Relaxed structures from a DFT study of Ru (P63/mmc); in tension along [10-10]

They can include metastable forms, forms that only their symmetry keeps from distorting, and reference structures, such as a clean host or a free molecule. Many lattices were held, and may come from another functional.

The crystal (Ru), relaxed in r2SCAN with its tensile strain held at 1% and its other strains free:
{"group": "Cmcm", "cell": {"a": 2.697, "b": 4.731, "c": 4.252}, "sites": [["Ru", "4c", 0, 0.1662, 0.25]]}

The crystal (Ru), relaxed in r2SCAN with its tensile strain held at 2.5% and its other strains free:
{"group": "Cmcm", "cell": {"a": 2.688, "b": 4.801, "c": 4.238}, "sites": [["Ru", "4c", 0, 0.3345, 0.75]]}

The crystal (Ru), relaxed in r2SCAN with its tensile strain held at 5% and its other strains free:
{"group": "Cmcm", "cell": {"a": 2.676, "b": 4.918, "c": 4.215}, "sites": [["Ru", "4c", 0, 0.1648, 0.25]]}

The crystal (Ru), relaxed in r2SCAN with its tensile strain held at 7.5% and its other strains free:
{"group": "Cmcm", "cell": {"a": 2.665, "b": 5.035, "c": 4.19}, "sites": [["Ru", "4c", 0, 0.1642, 0.25]]}

The crystal (Ru), relaxed in r2SCAN with its tensile strain held at 10% and its other strains free:
{"group": "Cmcm", "cell": {"a": 2.657, "b": 5.152, "c": 4.163}, "sites": [["Ru", "4c", 0, 0.1638, 0.25]]}

The crystal (Ru), relaxed in r2SCAN with its tensile strain held at 12.5% and its other strains free:
{"group": "Cmcm", "cell": {"a": 2.652, "b": 5.269, "c": 4.131}, "sites": [["Ru", "4c", 0, 0.3363, 0.75]]}

The crystal (Ru), relaxed in r2SCAN with its tensile strain held at 17.5% and its other strains free:
{"group": "Cmcm", "cell": {"a": 2.645, "b": 5.503, "c": 4.049}, "sites": [["Ru", "4c", 0, 0.1636, 0.25]]}

The crystal (Ru), relaxed in r2SCAN with its tensile strain held at 20% and its other strains free:
{"group": "Cmcm", "cell": {"a": 2.646, "b": 5.621, "c": 3.998}, "sites": [["Ru", "4c", 0, 0.1638, 0.25]]}

The crystal (Ru), relaxed in r2SCAN with its tensile strain held at 15% and its other strains free:
{"group": "Cmcm", "cell": {"a": 2.647, "b": 5.386, "c": 4.094}, "sites": [["Ru", "4c", 0, 0.1636, 0.25]]}

The crystal (Ru), relaxed in PBEsol with its tensile strain held at 1% and its other strains free:
{"group": "Cmcm", "cell": {"a": 2.685, "b": 4.709, "c": 4.238}, "sites": [["Ru", "4c", 0, 0.1662, 0.25]]}

The crystal (Ru), relaxed in PBEsol with its tensile strain held at 2.5% and its other strains free:
{"group": "Cmcm", "cell": {"a": 2.676, "b": 4.779, "c": 4.225}, "sites": [["Ru", "4c", 0, 0.1655, 0.25]]}

The crystal (Ru), relaxed in PBEsol with its tensile strain held at 5% and its other strains free:
{"group": "Cmcm", "cell": {"a": 2.664, "b": 4.895, "c": 4.201}, "sites": [["Ru", "4c", 0, 0.1647, 0.25]]}

The crystal (Ru), relaxed in PBEsol with its tensile strain held at 7.5% and its other strains free:
{"group": "Cmcm", "cell": {"a": 2.653, "b": 5.012, "c": 4.177}, "sites": [["Ru", "4c", 0, 0.1641, 0.25]]}

The crystal (Ru), relaxed in PBEsol with its tensile strain held at 10% and its other strains free:
{"group": "Cmcm", "cell": {"a": 2.645, "b": 5.129, "c": 4.15}, "sites": [["Ru", "4c", 0, 0.1636, 0.25]]}

The crystal (Ru), relaxed in PBEsol with its tensile strain held at 12.5% and its other strains free:
{"group": "Cmcm", "cell": {"a": 2.64, "b": 5.245, "c": 4.119}, "sites": [["Ru", "4c", 0, 0.1634, 0.25]]}

The crystal (Ru), relaxed in PBEsol with its tensile strain held at 15% and its other strains free:
{"group": "Cmcm", "cell": {"a": 2.634, "b": 5.362, "c": 4.086}, "sites": [["Ru", "4c", 0, 0.163, 0.25]]}

The crystal (Ru), relaxed in PBEsol with its tensile strain held at 17.5% and its other strains free:
{"group": "Cmcm", "cell": {"a": 2.631, "b": 5.478, "c": 4.041}, "sites": [["Ru", "4c", 0, 0.163, 0.25]]}

The crystal (Ru), relaxed in PBEsol with its tensile strain held at 20% and its other strains free:
{"group": "Cmcm", "cell": {"a": 2.633, "b": 5.595, "c": 3.989}, "sites": [["Ru", "4c", 0, 0.1629, 0.25]]}

The crystal (Ru), relaxed in PBEsol with its tensile strain held at 16.2% and its other strains free:
{"group": "Cmcm", "cell": {"a": 2.633, "b": 5.418, "c": 4.062}, "sites": [["Ru", "4c", 0, 0.1629, 0.25]]}

The crystal (Ru), relaxed in RPBE with its tensile strain held at 1% and its other strains free:
{"group": "Cmcm", "cell": {"a": 2.728, "b": 4.784, "c": 4.302}, "sites": [["Ru", "4c", 0, 0.1662, 0.25]]}

The crystal (Ru), relaxed in RPBE with its tensile strain held at 2.5% and its other strains free:
{"group": "Cmcm", "cell": {"a": 2.719, "b": 4.855, "c": 4.289}, "sites": [["Ru", "4c", 0, 0.1656, 0.25]]}

The crystal (Ru), relaxed in RPBE with its tensile strain held at 5% and its other strains free:
{"group": "Cmcm", "cell": {"a": 2.708, "b": 4.974, "c": 4.266}, "sites": [["Ru", "4c", 0, 0.1649, 0.25]]}

The crystal (Ru), relaxed in RPBE with its tensile strain held at 7.5% and its other strains free:
{"group": "Cmcm", "cell": {"a": 2.697, "b": 5.092, "c": 4.242}, "sites": [["Ru", "4c", 0, 0.1644, 0.25]]}

The crystal (Ru), relaxed in RPBE with its tensile strain held at 10% and its other strains free:
{"group": "Cmcm", "cell": {"a": 2.69, "b": 5.211, "c": 4.215}, "sites": [["Ru", "4c", 0, 0.1641, 0.25]]}

The crystal (Ru), relaxed in RPBE with its tensile strain held at 12.5% and its other strains free:
{"group": "Cmcm", "cell": {"a": 2.684, "b": 5.329, "c": 4.184}, "sites": [["Ru", "4c", 0, 0.1639, 0.25]]}

The crystal (Ru), relaxed in RPBE with its tensile strain held at 17.5% and its other strains free:
{"group": "Cmcm", "cell": {"a": 2.677, "b": 5.566, "c": 4.106}, "sites": [["Ru", "4c", 0, 0.164, 0.25]]}

The crystal (Ru), relaxed in RPBE with its tensile strain held at 20% and its other strains free:
{"group": "Cmcm", "cell": {"a": 2.678, "b": 5.684, "c": 4.054}, "sites": [["Ru", "4c", 0, 0.1642, 0.25]]}

The crystal (Ru), relaxed in RPBE with its tensile strain held at 15% and its other strains free:
{"group": "Cmcm", "cell": {"a": 2.679, "b": 5.448, "c": 4.147}, "sites": [["Ru", "4c", 0, 0.1638, 0.25]]}

The crystal (Ru), relaxed in RPBE with its tensile strain held at 16.15% and its other strains free:
{"group": "Cmcm", "cell": {"a": 2.678, "b": 5.502, "c": 4.128}, "sites": [["Ru", "4c", 0, 0.1639, 0.25]]}
